Relaxed surfaces of YPt2B (P6222)

Miller indices refer to the conventional cell with roughly a = 5.3 Å, c = 7.9 Å. A slab's termination, or an adsorbate's site, needn't be the most stable one. Unless it was free, the lattice is the bulk crystal's, which may come from another functional.

A (11-20) slab with O added as an adsorbate (12 B, 1 O, 24 Pt and 12 Y atoms), relaxed in r2SCAN with the first 24 atoms held:
49
Lattice="7.9631 0 0 0 9.2175 0 0 0 24.7261" pbc="T T F"
Pt 5.29 3.818 6.466
Pt 2.673 5.399 6.466
Y 2.683 2.318 6.581
B 6.647 2.304 6.633
B 1.316 6.913 6.633
Y 5.28 6.9 6.581
Pt 5.193 0.846 6.785
Pt 2.77 8.372 6.785
Pt 0.132 1.382 7.667
Pt 7.831 7.836 7.667
Y 0 4.609 7.789
B 3.982 4.609 7.834
Pt 2.654 0.703 9.061
Pt 5.309 8.515 9.061
B 1.327 2.304 9.174
Y 5.309 2.304 9.174
Y 2.654 6.913 9.174
B 6.636 6.913 9.174
Pt 2.654 3.906 9.287
Pt 5.309 5.312 9.287
Y 0 0 10.504
B 3.982 0 10.504
Pt 0 3.203 10.504
Pt 0 6.014 10.504
Pt 5.314 3.915 11.694
Pt 2.704 5.35 11.715
Y 2.668 2.343 11.754
B 6.627 2.293 11.828
B 1.311 6.916 11.839
Y 5.328 6.951 11.876
Pt 5.267 0.725 11.993
Pt 2.689 8.462 11.957
Pt 0.042 1.399 13.1
Y 0.01 4.602 13.182
B 4.021 4.612 13.181
Pt 0.036 7.853 13.211
Pt 2.788 0.84 14.161
B 1.311 2.322 14.488
Y 5.382 2.353 14.545
Pt 2.805 3.751 14.581
Pt 5.268 5.446 14.588
Y 2.659 6.693 14.58
B 6.685 6.999 14.645
Pt 5.32 8.58 14.596
Pt 0.105 5.878 15.616
Pt 7.904 3.163 15.676
B 3.638 8.932 15.711
Y 0.424 9.185 15.74
O 2.627 8.32 16.329

A (11-20) slab (12 B, 24 Pt and 12 Y atoms), relaxed in r2SCAN with the first 24 atoms held:
48
Lattice="7.9631 0 0 0 9.2175 0 0 0 24.7261" pbc="T T F"
Pt 5.29 3.818 6.466
Pt 2.673 5.399 6.466
Y 2.683 2.318 6.581
B 6.647 2.304 6.633
B 1.316 6.913 6.633
Y 5.28 6.9 6.581
Pt 5.193 0.846 6.785
Pt 2.77 8.372 6.785
Pt 0.132 1.382 7.667
Pt 7.831 7.836 7.667
Y 0 4.609 7.789
B 3.982 4.609 7.834
Pt 2.654 0.703 9.061
Pt 5.309 8.515 9.061
B 1.327 2.304 9.174
Y 5.309 2.304 9.174
Y 2.654 6.913 9.174
B 6.636 6.913 9.174
Pt 2.654 3.906 9.287
Pt 5.309 5.312 9.287
Y 0 0 10.504
B 3.982 0 10.504
Pt 0 3.203 10.504
Pt 0 6.014 10.504
Pt 5.255 3.903 11.699
Pt 2.707 5.314 11.699
Y 2.604 2.285 11.845
B 6.597 2.323 11.796
B 1.365 6.894 11.796
Y 5.358 6.931 11.844
Pt 5.267 0.733 11.972
Pt 2.696 8.484 11.972
Pt 7.883 1.382 13.136
Pt 0.078 7.836 13.135
Y 0 4.608 13.188
B 3.981 4.609 13.206
Pt 2.394 0.596 14.438
Pt 5.566 8.62 14.438
B 1.176 2.356 14.536
Y 5.265 2.427 14.511
Y 2.698 6.789 14.511
B 6.786 6.861 14.535
Pt 2.687 3.783 14.579
Pt 5.277 5.432 14.578
B 3.98 0.001 15.375
Pt 7.749 3.246 15.682
Pt 0.213 5.972 15.682
Y 7.961 0 15.766

A (10-11) slab (18 B, 36 Pt and 18 Y atoms), relaxed in r2SCAN:
72
Lattice="5.3217 0 0 0 18.4012 0 0 0 27.2666" pbc="T T F"
Y 2.738 4.7 7.877
Y 1.209 1.109 8.38
Pt 4.147 7.131 8.496
Y 3.912 10.249 8.476
Pt 1.691 16.718 8.541
Pt 0.02 3.839 8.841
B 4.046 2.276 8.924
B 1.434 11.37 9.075
Pt 2.653 12.983 9.071
Pt 3.857 0.334 9.526
Pt 1.218 6.532 9.474
B 5.313 17.216 9.519
B 2.669 8.01 9.59
Pt 3.908 15.698 9.63
Pt 1.177 9.467 9.661
Pt 2.611 2.974 10.31
B 1.313 4.644 10.313
B 4.086 13.796 10.325
Pt 5.294 12.092 10.376
Y 1.325 14.947 10.872
Pt 1.363 18.121 10.913
Y 4.022 5.767 11.001
Pt 4.043 8.85 10.965
Y 5.257 2.277 11.624
Y 2.629 11.502 11.692
Y 3.973 17.219 12.219
Y 1.308 8.043 12.315
Pt 1.447 4.904 12.371
Pt 4.136 14.061 12.408
Pt 2.602 1.629 12.824
Pt 5.286 10.816 12.881
B 1.308 18.393 12.944
B 3.969 9.214 13.014
Pt 3.874 4.226 13.606
B 0.008 5.732 13.633
Pt 1.24 13.439 13.626
B 2.692 14.933 13.633
Pt 1.24 16.426 13.641
Pt 3.874 7.238 13.66
B 3.969 2.25 14.252
B 1.308 11.473 14.323
Pt 5.286 0.648 14.385
Pt 2.602 9.835 14.443
Pt 1.447 6.56 14.895
Pt 4.136 15.804 14.858
Y 1.308 3.421 14.952
Y 3.973 12.647 15.047
Y 5.257 9.187 15.643
Y 2.629 18.363 15.574
Pt 4.043 2.614 16.301
Y 4.022 5.698 16.266
Pt 1.363 11.744 16.354
Y 1.325 14.918 16.395
B 4.086 16.069 16.942
Pt 5.294 17.773 16.891
B 1.313 6.82 16.954
Pt 2.611 8.49 16.956
Pt 1.177 1.997 17.606
Pt 3.908 14.167 17.637
B 2.669 3.454 17.677
Pt 3.857 11.13 17.741
B 5.313 12.649 17.748
Pt 1.218 4.932 17.793
B 1.434 0.094 18.191
Pt 2.653 16.883 18.195
B 4.046 9.188 18.342
Pt 0.02 7.625 18.426
Pt 1.691 13.148 18.726
Y 3.912 1.215 18.791
Pt 4.147 4.333 18.77
Y 1.209 10.355 18.887
Y 2.738 6.764 19.39

A (10-11) slab with C added as an adsorbate (36 B, 1 C, 72 Pt and 36 Y atoms), relaxed in r2SCAN with the first 78 atoms held:
145
Lattice="10.6435 0 0 0 18.4012 0 0 0 27.2666" pbc="T T F"
Y 2.738 4.7 6.627
Y 8.06 4.7 6.627
Y 1.209 1.109 7.13
Y 6.53 1.109 7.13
Pt 4.147 7.131 7.246
Pt 9.469 7.131 7.246
Y 3.912 10.249 7.226
Y 9.234 10.249 7.226
Pt 1.691 16.718 7.291
Pt 7.013 16.718 7.291
Pt 0.02 3.839 7.591
Pt 5.342 3.839 7.591
B 4.046 2.276 7.674
B 9.368 2.276 7.674
B 1.434 11.37 7.825
B 6.755 11.37 7.825
Pt 2.653 12.983 7.821
Pt 7.975 12.983 7.821
Pt 1.218 6.532 8.224
Pt 6.54 6.532 8.224
Pt 3.857 0.334 8.276
Pt 9.178 0.334 8.276
B 2.669 8.01 8.34
B 7.99 8.01 8.34
B 5.313 17.216 8.269
B 10.635 17.216 8.269
Pt 1.177 9.467 8.411
Pt 6.498 9.467 8.411
Pt 3.908 15.698 8.38
Pt 9.229 15.698 8.38
Pt 2.611 2.974 9.06
Pt 7.932 2.974 9.06
B 1.313 4.644 9.063
B 6.635 4.644 9.063
Pt 5.294 12.092 9.126
Pt 10.615 12.092 9.126
B 4.086 13.796 9.075
B 9.408 13.796 9.075
Y 1.325 14.947 9.622
Y 6.646 14.947 9.622
Pt 4.043 8.85 9.715
Pt 9.364 8.85 9.715
Pt 1.363 18.121 9.663
Pt 6.685 18.121 9.663
Y 4.022 5.767 9.751
Y 9.344 5.767 9.751
Y 5.257 2.277 10.374
Y 10.578 2.277 10.374
Y 2.629 11.502 10.442
Y 7.951 11.502 10.442
Y 3.973 17.219 10.969
Y 9.295 17.219 10.969
Pt 1.447 4.904 11.121
Pt 6.769 4.904 11.121
Y 1.308 8.043 11.065
Y 6.63 8.043 11.065
Pt 4.136 14.061 11.158
Pt 9.457 14.061 11.158
Pt 2.602 1.629 11.574
Pt 7.924 1.629 11.574
Pt 5.286 10.816 11.631
Pt 10.608 10.816 11.631
B 1.308 18.393 11.694
B 6.63 18.393 11.694
B 3.969 9.214 11.764
B 9.291 9.214 11.764
Pt 3.874 4.226 12.356
Pt 9.196 4.226 12.356
B 0.008 5.732 12.383
B 5.329 5.732 12.383
Pt 3.874 7.238 12.41
Pt 9.196 7.238 12.41
Pt 1.24 13.439 12.376
Pt 6.561 13.439 12.376
B 2.692 14.933 12.383
B 8.014 14.933 12.383
Pt 1.24 16.426 12.391
Pt 6.561 16.426 12.391
B 3.97 2.25 13.004
B 9.293 2.25 13.002
Pt 5.284 0.643 13.135
Pt 10.601 0.637 13.135
B 1.281 11.488 13.089
B 6.628 11.483 13.095
Pt 7.92 9.832 13.191
Pt 2.577 9.854 13.151
Pt 1.465 6.519 13.631
Pt 6.808 6.522 13.634
Pt 4.142 15.798 13.613
Pt 9.462 15.79 13.611
Y 1.311 3.419 13.713
Y 6.632 3.42 13.708
Y 3.963 12.641 13.741
Y 9.271 12.629 13.828
Y 2.626 18.356 14.324
Y 7.95 18.351 14.326
Y 5.289 9.147 14.378
Y 10.553 9.193 14.412
Y 4.037 5.685 15.038
Y 9.37 5.687 15.026
Pt 4.046 2.607 15.057
Pt 9.364 2.597 15.053
Pt 1.326 11.739 15.127
Pt 6.704 11.654 15.145
Y 1.311 14.89 15.139
Y 6.65 14.889 15.152
Pt 2.615 8.426 15.504
Pt 5.291 17.761 15.645
Pt 10.614 17.752 15.648
B 1.341 6.784 15.7
B 6.712 6.79 15.687
B 9.403 16.034 15.695
B 4.088 16.057 15.703
Pt 7.947 8.524 15.824
Pt 3.858 11.113 16.163
Pt 3.901 14.141 16.348
Pt 1.188 2.007 16.372
Pt 6.507 1.976 16.354
B 8 3.436 16.441
B 2.695 3.464 16.449
B 5.305 12.627 16.432
Pt 9.208 14.132 16.415
Pt 1.251 4.934 16.58
Pt 6.563 4.909 16.567
Pt 9.123 11.144 16.594
B 10.616 12.591 16.558
B 1.433 0.098 16.934
B 6.76 0.074 16.939
Pt 2.626 16.863 16.929
Pt 7.974 16.858 16.944
B 3.84 9.133 17.035
Pt 5.381 7.563 17.069
B 9.47 9.229 17.119
Pt 0.063 7.637 17.166
Y 3.923 1.217 17.541
Y 9.244 1.191 17.545
Pt 9.506 4.289 17.518
Pt 4.149 4.378 17.535
Pt 6.973 13.036 17.489
Pt 1.681 13.148 17.485
Y 1.45 10.288 17.716
Y 6.128 10.282 17.817
Y 8.131 6.726 18.131
Y 2.771 6.95 18.212
C 3.946 9.098 18.503

A (10-11) slab with C added as an adsorbate (36 B, 1 C, 72 Pt and 36 Y atoms), relaxed in r2SCAN with the first 78 atoms held:
145
Lattice="10.6435 0 0 0 18.4012 0 0 0 27.2666" pbc="T T F"
Y 2.738 4.7 6.627
Y 8.06 4.7 6.627
Y 1.209 1.109 7.13
Y 6.53 1.109 7.13
Pt 4.147 7.131 7.246
Pt 9.469 7.131 7.246
Y 3.912 10.249 7.226
Y 9.234 10.249 7.226
Pt 1.691 16.718 7.291
Pt 7.013 16.718 7.291
Pt 0.02 3.839 7.591
Pt 5.342 3.839 7.591
B 4.046 2.276 7.674
B 9.368 2.276 7.674
B 1.434 11.37 7.825
B 6.755 11.37 7.825
Pt 2.653 12.983 7.821
Pt 7.975 12.983 7.821
Pt 1.218 6.532 8.224
Pt 6.54 6.532 8.224
Pt 3.857 0.334 8.276
Pt 9.178 0.334 8.276
B 2.669 8.01 8.34
B 7.99 8.01 8.34
B 5.313 17.216 8.269
B 10.635 17.216 8.269
Pt 1.177 9.467 8.411
Pt 6.498 9.467 8.411
Pt 3.908 15.698 8.38
Pt 9.229 15.698 8.38
Pt 2.611 2.974 9.06
Pt 7.932 2.974 9.06
B 1.313 4.644 9.063
B 6.635 4.644 9.063
Pt 5.294 12.092 9.126
Pt 10.615 12.092 9.126
B 4.086 13.796 9.075
B 9.408 13.796 9.075
Y 1.325 14.947 9.622
Y 6.646 14.947 9.622
Pt 4.043 8.85 9.715
Pt 9.364 8.85 9.715
Pt 1.363 18.121 9.663
Pt 6.685 18.121 9.663
Y 4.022 5.767 9.751
Y 9.344 5.767 9.751
Y 5.257 2.277 10.374
Y 10.578 2.277 10.374
Y 2.629 11.502 10.442
Y 7.951 11.502 10.442
Y 3.973 17.219 10.969
Y 9.295 17.219 10.969
Pt 1.447 4.904 11.121
Pt 6.769 4.904 11.121
Y 1.308 8.043 11.065
Y 6.63 8.043 11.065
Pt 4.136 14.061 11.158
Pt 9.457 14.061 11.158
Pt 2.602 1.629 11.574
Pt 7.924 1.629 11.574
Pt 5.286 10.816 11.631
Pt 10.608 10.816 11.631
B 1.308 18.393 11.694
B 6.63 18.393 11.694
B 3.969 9.214 11.764
B 9.291 9.214 11.764
Pt 3.874 4.226 12.356
Pt 9.196 4.226 12.356
B 0.008 5.732 12.383
B 5.329 5.732 12.383
Pt 3.874 7.238 12.41
Pt 9.196 7.238 12.41
Pt 1.24 13.439 12.376
Pt 6.561 13.439 12.376
B 2.692 14.933 12.383
B 8.014 14.933 12.383
Pt 1.24 16.426 12.391
Pt 6.561 16.426 12.391
B 3.979 2.257 13.022
B 9.279 2.254 13.012
Pt 5.282 0.637 13.137
Pt 10.604 0.664 13.122
B 1.304 11.473 13.075
B 6.626 11.472 13.075
Pt 2.599 9.833 13.19
Pt 7.919 9.829 13.189
Pt 1.453 6.56 13.641
Pt 6.773 6.551 13.649
Pt 4.14 15.804 13.632
Pt 9.447 15.798 13.604
Y 1.302 3.425 13.657
Y 6.623 3.4 13.731
Y 3.975 12.638 13.789
Y 9.282 12.636 13.788
Y 5.258 9.175 14.393
Y 10.578 9.18 14.392
Y 2.626 18.343 14.356
Y 7.958 18.377 14.369
Y 4.036 5.685 15.009
Y 9.336 5.69 15.011
Pt 4.045 2.533 15.091
Pt 9.365 2.601 15.063
Pt 1.361 11.729 15.109
Pt 6.688 11.723 15.106
Y 1.286 14.877 15.082
Y 6.631 14.93 15.144
Pt 0.011 17.714 15.546
B 1.313 6.814 15.7
B 6.634 6.782 15.715
Pt 2.615 8.477 15.7
Pt 7.931 8.467 15.702
B 4.11 16.113 15.75
B 9.403 16.088 15.699
Pt 5.279 17.831 15.711
Pt 1.223 1.959 16.123
B 2.653 3.462 16.33
Pt 3.911 14.155 16.334
Pt 6.453 1.98 16.415
B 7.988 3.393 16.429
Pt 9.216 14.164 16.359
Pt 1.208 4.919 16.513
Pt 3.859 11.121 16.48
Pt 9.181 11.127 16.488
B 5.315 12.64 16.488
B 10.63 12.648 16.505
Pt 6.547 4.896 16.579
Pt 2.487 16.634 16.861
B 6.807 0.101 16.964
Pt 7.962 16.855 16.968
B 4.047 9.178 17.087
B 9.361 9.182 17.089
Pt 0.017 7.623 17.17
Pt 5.338 7.612 17.17
B 1.253 18.324 17.177
Pt 4.115 4.303 17.486
Pt 9.431 4.384 17.495
Pt 7.021 13.118 17.467
Pt 1.691 13.169 17.452
Y 6.527 10.337 17.636
Y 1.211 10.352 17.636
Y 9.561 1.198 17.678
Y 3.524 1.257 17.748
Y 2.733 6.739 18.132
Y 8.048 6.781 18.15
C 1.23 0.904 18.257

A (10-11) slab with O added as an adsorbate (36 B, 1 O, 72 Pt and 36 Y atoms), relaxed in r2SCAN with the first 78 atoms held:
145
Lattice="10.6435 0 0 0 18.4012 0 0 0 27.2666" pbc="T T F"
Y 2.738 4.7 6.627
Y 8.06 4.7 6.627
Y 1.209 1.109 7.13
Y 6.53 1.109 7.13
Pt 4.147 7.131 7.246
Pt 9.469 7.131 7.246
Y 3.912 10.249 7.226
Y 9.234 10.249 7.226
Pt 1.691 16.718 7.291
Pt 7.013 16.718 7.291
Pt 0.02 3.839 7.591
Pt 5.342 3.839 7.591
B 4.046 2.276 7.674
B 9.368 2.276 7.674
B 1.434 11.37 7.825
B 6.755 11.37 7.825
Pt 2.653 12.983 7.821
Pt 7.975 12.983 7.821
Pt 1.218 6.532 8.224
Pt 6.54 6.532 8.224
Pt 3.857 0.334 8.276
Pt 9.178 0.334 8.276
B 2.669 8.01 8.34
B 7.99 8.01 8.34
B 5.313 17.216 8.269
B 10.635 17.216 8.269
Pt 1.177 9.467 8.411
Pt 6.498 9.467 8.411
Pt 3.908 15.698 8.38
Pt 9.229 15.698 8.38
Pt 2.611 2.974 9.06
Pt 7.932 2.974 9.06
B 1.313 4.644 9.063
B 6.635 4.644 9.063
Pt 5.294 12.092 9.126
Pt 10.615 12.092 9.126
B 4.086 13.796 9.075
B 9.408 13.796 9.075
Y 1.325 14.947 9.622
Y 6.646 14.947 9.622
Pt 4.043 8.85 9.715
Pt 9.364 8.85 9.715
Pt 1.363 18.121 9.663
Pt 6.685 18.121 9.663
Y 4.022 5.767 9.751
Y 9.344 5.767 9.751
Y 5.257 2.277 10.374
Y 10.578 2.277 10.374
Y 2.629 11.502 10.442
Y 7.951 11.502 10.442
Y 3.973 17.219 10.969
Y 9.295 17.219 10.969
Pt 1.447 4.904 11.121
Pt 6.769 4.904 11.121
Y 1.308 8.043 11.065
Y 6.63 8.043 11.065
Pt 4.136 14.061 11.158
Pt 9.457 14.061 11.158
Pt 2.602 1.629 11.574
Pt 7.924 1.629 11.574
Pt 5.286 10.816 11.631
Pt 10.608 10.816 11.631
B 1.308 18.393 11.694
B 6.63 18.393 11.694
B 3.969 9.214 11.764
B 9.291 9.214 11.764
Pt 3.874 4.226 12.356
Pt 9.196 4.226 12.356
B 0.008 5.732 12.383
B 5.329 5.732 12.383
Pt 3.874 7.238 12.41
Pt 9.196 7.238 12.41
Pt 1.24 13.439 12.376
Pt 6.561 13.439 12.376
B 2.692 14.933 12.383
B 8.014 14.933 12.383
Pt 1.24 16.426 12.391
Pt 6.561 16.426 12.391
B 3.969 2.25 13.004
B 9.29 2.251 13.007
Pt 5.282 0.642 13.137
Pt 10.603 0.643 13.133
B 1.299 11.483 13.089
B 6.639 11.47 13.062
Pt 7.932 9.832 13.193
Pt 2.601 9.851 13.182
Pt 1.451 6.55 13.642
Pt 6.783 6.552 13.629
Pt 4.14 15.796 13.609
Pt 9.462 15.796 13.611
Y 1.305 3.42 13.705
Y 6.624 3.42 13.704
Y 3.968 12.637 13.775
Y 9.302 12.638 13.794
Y 2.627 18.36 14.325
Y 7.948 18.357 14.325
Y 5.263 9.176 14.401
Y 10.605 9.177 14.41
Y 3.998 5.714 15.04
Y 9.347 5.691 15.015
Pt 4.04 2.615 15.056
Pt 9.352 2.609 15.057
Pt 1.373 11.727 15.128
Pt 6.694 11.728 15.092
Y 1.324 14.901 15.15
Y 6.641 14.898 15.142
Pt 2.682 8.482 15.645
Pt 5.284 17.752 15.648
Pt 10.616 17.766 15.647
B 6.639 6.824 15.678
B 1.348 6.856 15.711
Pt 7.933 8.48 15.688
B 4.085 16.035 15.698
B 9.414 16.054 15.696
Pt 6.508 1.983 16.35
Pt 1.182 2.004 16.354
B 2.672 3.476 16.427
B 7.979 3.464 16.441
Pt 3.865 11.052 16.418
Pt 3.9 14.119 16.363
Pt 9.217 14.145 16.383
Pt 1.21 4.944 16.505
Pt 6.496 4.928 16.496
Pt 9.174 11.129 16.481
B 5.307 12.598 16.477
B 10.634 12.623 16.522
B 1.438 0.1 16.937
B 6.761 0.08 16.928
Pt 2.653 16.883 16.935
Pt 7.967 16.858 16.94
Pt 5.29 7.623 17.141
Pt 10.582 7.575 17.123
B 9.372 9.195 17.086
Y 3.917 1.232 17.536
Y 9.241 1.217 17.539
Pt 9.468 4.332 17.522
Pt 4.109 4.373 17.542
B 3.794 9.158 17.496
Pt 1.674 13.143 17.495
Pt 6.989 13.123 17.47
Y 6.51 10.306 17.606
Y 1.278 10.29 17.719
Y 7.972 6.73 18.121
Y 2.631 6.882 18.218
O 2.933 9.076 18.633

A (10-11) slab with O added as an adsorbate (36 B, 1 O, 72 Pt and 36 Y atoms), relaxed in r2SCAN with the first 78 atoms held:
145
Lattice="10.6435 0 0 0 18.4012 0 0 0 27.2666" pbc="T T F"
Y 2.738 4.7 6.627
Y 8.06 4.7 6.627
Y 1.209 1.109 7.13
Y 6.53 1.109 7.13
Pt 4.147 7.131 7.246
Pt 9.469 7.131 7.246
Y 3.912 10.249 7.226
Y 9.234 10.249 7.226
Pt 1.691 16.718 7.291
Pt 7.013 16.718 7.291
Pt 0.02 3.839 7.591
Pt 5.342 3.839 7.591
B 4.046 2.276 7.674
B 9.368 2.276 7.674
B 1.434 11.37 7.825
B 6.755 11.37 7.825
Pt 2.653 12.983 7.821
Pt 7.975 12.983 7.821
Pt 1.218 6.532 8.224
Pt 6.54 6.532 8.224
Pt 3.857 0.334 8.276
Pt 9.178 0.334 8.276
B 2.669 8.01 8.34
B 7.99 8.01 8.34
B 5.313 17.216 8.269
B 10.635 17.216 8.269
Pt 1.177 9.467 8.411
Pt 6.498 9.467 8.411
Pt 3.908 15.698 8.38
Pt 9.229 15.698 8.38
Pt 2.611 2.974 9.06
Pt 7.932 2.974 9.06
B 1.313 4.644 9.063
B 6.635 4.644 9.063
Pt 5.294 12.092 9.126
Pt 10.615 12.092 9.126
B 4.086 13.796 9.075
B 9.408 13.796 9.075
Y 1.325 14.947 9.622
Y 6.646 14.947 9.622
Pt 4.043 8.85 9.715
Pt 9.364 8.85 9.715
Pt 1.363 18.121 9.663
Pt 6.685 18.121 9.663
Y 4.022 5.767 9.751
Y 9.344 5.767 9.751
Y 5.257 2.277 10.374
Y 10.578 2.277 10.374
Y 2.629 11.502 10.442
Y 7.951 11.502 10.442
Y 3.973 17.219 10.969
Y 9.295 17.219 10.969
Pt 1.447 4.904 11.121
Pt 6.769 4.904 11.121
Y 1.308 8.043 11.065
Y 6.63 8.043 11.065
Pt 4.136 14.061 11.158
Pt 9.457 14.061 11.158
Pt 2.602 1.629 11.574
Pt 7.924 1.629 11.574
Pt 5.286 10.816 11.631
Pt 10.608 10.816 11.631
B 1.308 18.393 11.694
B 6.63 18.393 11.694
B 3.969 9.214 11.764
B 9.291 9.214 11.764
Pt 3.874 4.226 12.356
Pt 9.196 4.226 12.356
B 0.008 5.732 12.383
B 5.329 5.732 12.383
Pt 3.874 7.238 12.41
Pt 9.196 7.238 12.41
Pt 1.24 13.439 12.376
Pt 6.561 13.439 12.376
B 2.692 14.933 12.383
B 8.014 14.933 12.383
Pt 1.24 16.426 12.391
Pt 6.561 16.426 12.391
B 3.968 2.251 13.005
B 9.292 2.251 13.004
Pt 5.286 0.647 13.134
Pt 10.609 0.646 13.135
B 1.289 11.489 13.11
B 6.629 11.477 13.074
Pt 2.58 9.84 13.169
Pt 7.922 9.835 13.181
Pt 6.778 6.548 13.623
Pt 1.453 6.557 13.637
Pt 4.143 15.797 13.604
Pt 9.472 15.785 13.61
Y 1.307 3.427 13.709
Y 6.624 3.42 13.7
Y 3.961 12.627 13.796
Y 9.303 12.627 13.806
Y 2.631 18.361 14.323
Y 7.96 18.355 14.321
Y 5.262 9.184 14.356
Y 10.575 9.174 14.409
Y 9.341 5.677 15.01
Pt 4.04 2.622 15.051
Pt 9.359 2.606 15.055
Y 3.986 5.707 15.058
Pt 6.7 11.736 15.109
Y 6.657 14.905 15.145
Pt 1.355 11.651 15.157
Y 1.336 14.883 15.165
Pt 5.304 17.769 15.635
Pt 10.623 17.756 15.643
B 1.353 6.811 15.721
B 6.627 6.784 15.673
Pt 2.616 8.486 15.658
Pt 7.88 8.484 15.666
B 9.423 16.043 15.692
B 4.095 16.07 15.682
Pt 1.181 1.991 16.349
Pt 6.517 1.977 16.343
B 2.663 3.462 16.436
B 7.991 3.453 16.439
Pt 9.257 14.133 16.384
Pt 3.925 14.159 16.363
Pt 1.217 4.934 16.537
Pt 6.499 4.903 16.525
Pt 3.839 11.149 16.494
Pt 9.175 11.119 16.501
B 0.016 12.597 16.534
B 5.321 12.628 16.505
B 1.442 0.092 16.935
B 6.776 0.076 16.932
Pt 2.668 16.887 16.937
Pt 7.989 16.861 16.944
Pt 10.483 7.499 17.022
B 4.097 9.2 16.971
Pt 5.33 7.611 17.133
B 9.308 9.169 17.07
Y 3.925 1.237 17.539
Y 9.248 1.218 17.545
Pt 4.123 4.308 17.546
Pt 9.461 4.332 17.533
Pt 1.741 13.042 17.471
Pt 7.027 13.131 17.469
Y 6.532 10.328 17.641
Y 1.246 10.131 17.904
Y 7.954 6.706 18.148
Y 2.65 7.02 18.307
O 1.967 8.721 19.202

A (10-11) slab (36 B, 72 Pt and 36 Y atoms), relaxed in r2SCAN with the first 78 atoms held:
144
Lattice="10.6435 0 0 0 18.4012 0 0 0 27.2666" pbc="T T F"
Y 2.738 4.7 6.627
Y 8.06 4.7 6.627
Y 1.209 1.109 7.13
Y 6.53 1.109 7.13
Pt 4.147 7.131 7.246
Pt 9.469 7.131 7.246
Y 3.912 10.249 7.226
Y 9.234 10.249 7.226
Pt 1.691 16.718 7.291
Pt 7.013 16.718 7.291
Pt 0.02 3.839 7.591
Pt 5.342 3.839 7.591
B 4.046 2.276 7.674
B 9.368 2.276 7.674
B 1.434 11.37 7.825
B 6.755 11.37 7.825
Pt 2.653 12.983 7.821
Pt 7.975 12.983 7.821
Pt 1.218 6.532 8.224
Pt 6.54 6.532 8.224
Pt 3.857 0.334 8.276
Pt 9.178 0.334 8.276
B 2.669 8.01 8.34
B 7.99 8.01 8.34
B 5.313 17.216 8.269
B 10.635 17.216 8.269
Pt 1.177 9.467 8.411
Pt 6.498 9.467 8.411
Pt 3.908 15.698 8.38
Pt 9.229 15.698 8.38
Pt 2.611 2.974 9.06
Pt 7.932 2.974 9.06
B 1.313 4.644 9.063
B 6.635 4.644 9.063
Pt 5.294 12.092 9.126
Pt 10.615 12.092 9.126
B 4.086 13.796 9.075
B 9.408 13.796 9.075
Y 1.325 14.947 9.622
Y 6.646 14.947 9.622
Pt 4.043 8.85 9.715
Pt 9.364 8.85 9.715
Pt 1.363 18.121 9.663
Pt 6.685 18.121 9.663
Y 4.022 5.767 9.751
Y 9.344 5.767 9.751
Y 5.257 2.277 10.374
Y 10.578 2.277 10.374
Y 2.629 11.502 10.442
Y 7.951 11.502 10.442
Y 3.973 17.219 10.969
Y 9.295 17.219 10.969
Pt 1.447 4.904 11.121
Pt 6.769 4.904 11.121
Y 1.308 8.043 11.065
Y 6.63 8.043 11.065
Pt 4.136 14.061 11.158
Pt 9.457 14.061 11.158
Pt 2.602 1.629 11.574
Pt 7.924 1.629 11.574
Pt 5.286 10.816 11.631
Pt 10.608 10.816 11.631
B 1.308 18.393 11.694
B 6.63 18.393 11.694
B 3.969 9.214 11.764
B 9.291 9.214 11.764
Pt 3.874 4.226 12.356
Pt 9.196 4.226 12.356
B 0.008 5.732 12.383
B 5.329 5.732 12.383
Pt 3.874 7.238 12.41
Pt 9.196 7.238 12.41
Pt 1.24 13.439 12.376
Pt 6.561 13.439 12.376
B 2.692 14.933 12.383
B 8.014 14.933 12.383
Pt 1.24 16.426 12.391
Pt 6.561 16.426 12.391
B 9.292 2.25 13.001
B 3.97 2.25 13
Pt 5.285 0.647 13.135
Pt 10.607 0.646 13.135
B 1.309 11.474 13.072
B 6.631 11.473 13.071
Pt 2.603 9.837 13.192
Pt 7.925 9.835 13.193
Pt 1.45 6.557 13.644
Pt 6.774 6.557 13.644
Pt 4.135 15.805 13.607
Pt 9.458 15.805 13.606
Y 1.307 3.421 13.703
Y 6.63 3.421 13.703
Y 3.974 12.646 13.795
Y 9.295 12.646 13.795
Y 2.628 18.364 14.324
Y 7.95 18.364 14.324
Y 5.261 9.185 14.393
Y 10.582 9.187 14.393
Y 4.022 5.699 15.017
Y 9.344 5.698 15.018
Pt 4.041 2.612 15.051
Pt 9.36 2.613 15.051
Pt 1.365 11.746 15.103
Pt 6.688 11.745 15.102
Y 1.324 14.915 15.143
Y 6.646 14.917 15.143
Pt 5.293 17.772 15.643
Pt 10.615 17.772 15.644
B 1.317 6.821 15.702
B 6.639 6.815 15.701
Pt 2.616 8.489 15.703
Pt 7.938 8.485 15.707
B 4.088 16.066 15.691
B 9.41 16.066 15.689
Pt 1.173 1.996 16.358
Pt 6.498 1.995 16.358
B 2.666 3.453 16.424
B 7.989 3.455 16.43
Pt 3.905 14.166 16.386
Pt 9.226 14.165 16.384
Pt 1.219 4.933 16.541
Pt 6.534 4.929 16.544
Pt 3.86 11.126 16.487
Pt 9.181 11.129 16.489
B 5.314 12.648 16.494
B 10.636 12.648 16.499
B 1.436 0.094 16.939
B 6.758 0.092 16.94
Pt 2.652 16.879 16.942
Pt 7.975 16.879 16.943
B 4.05 9.185 17.094
B 9.372 9.188 17.094
Pt 0.025 7.625 17.175
Pt 5.348 7.625 17.173
Y 3.915 1.214 17.541
Y 9.236 1.214 17.543
Pt 4.14 4.33 17.522
Pt 9.474 4.321 17.521
Pt 7.01 13.149 17.476
Pt 1.689 13.152 17.477
Y 1.213 10.356 17.636
Y 6.534 10.355 17.636
Y 2.74 6.77 18.139
Y 8.067 6.757 18.138
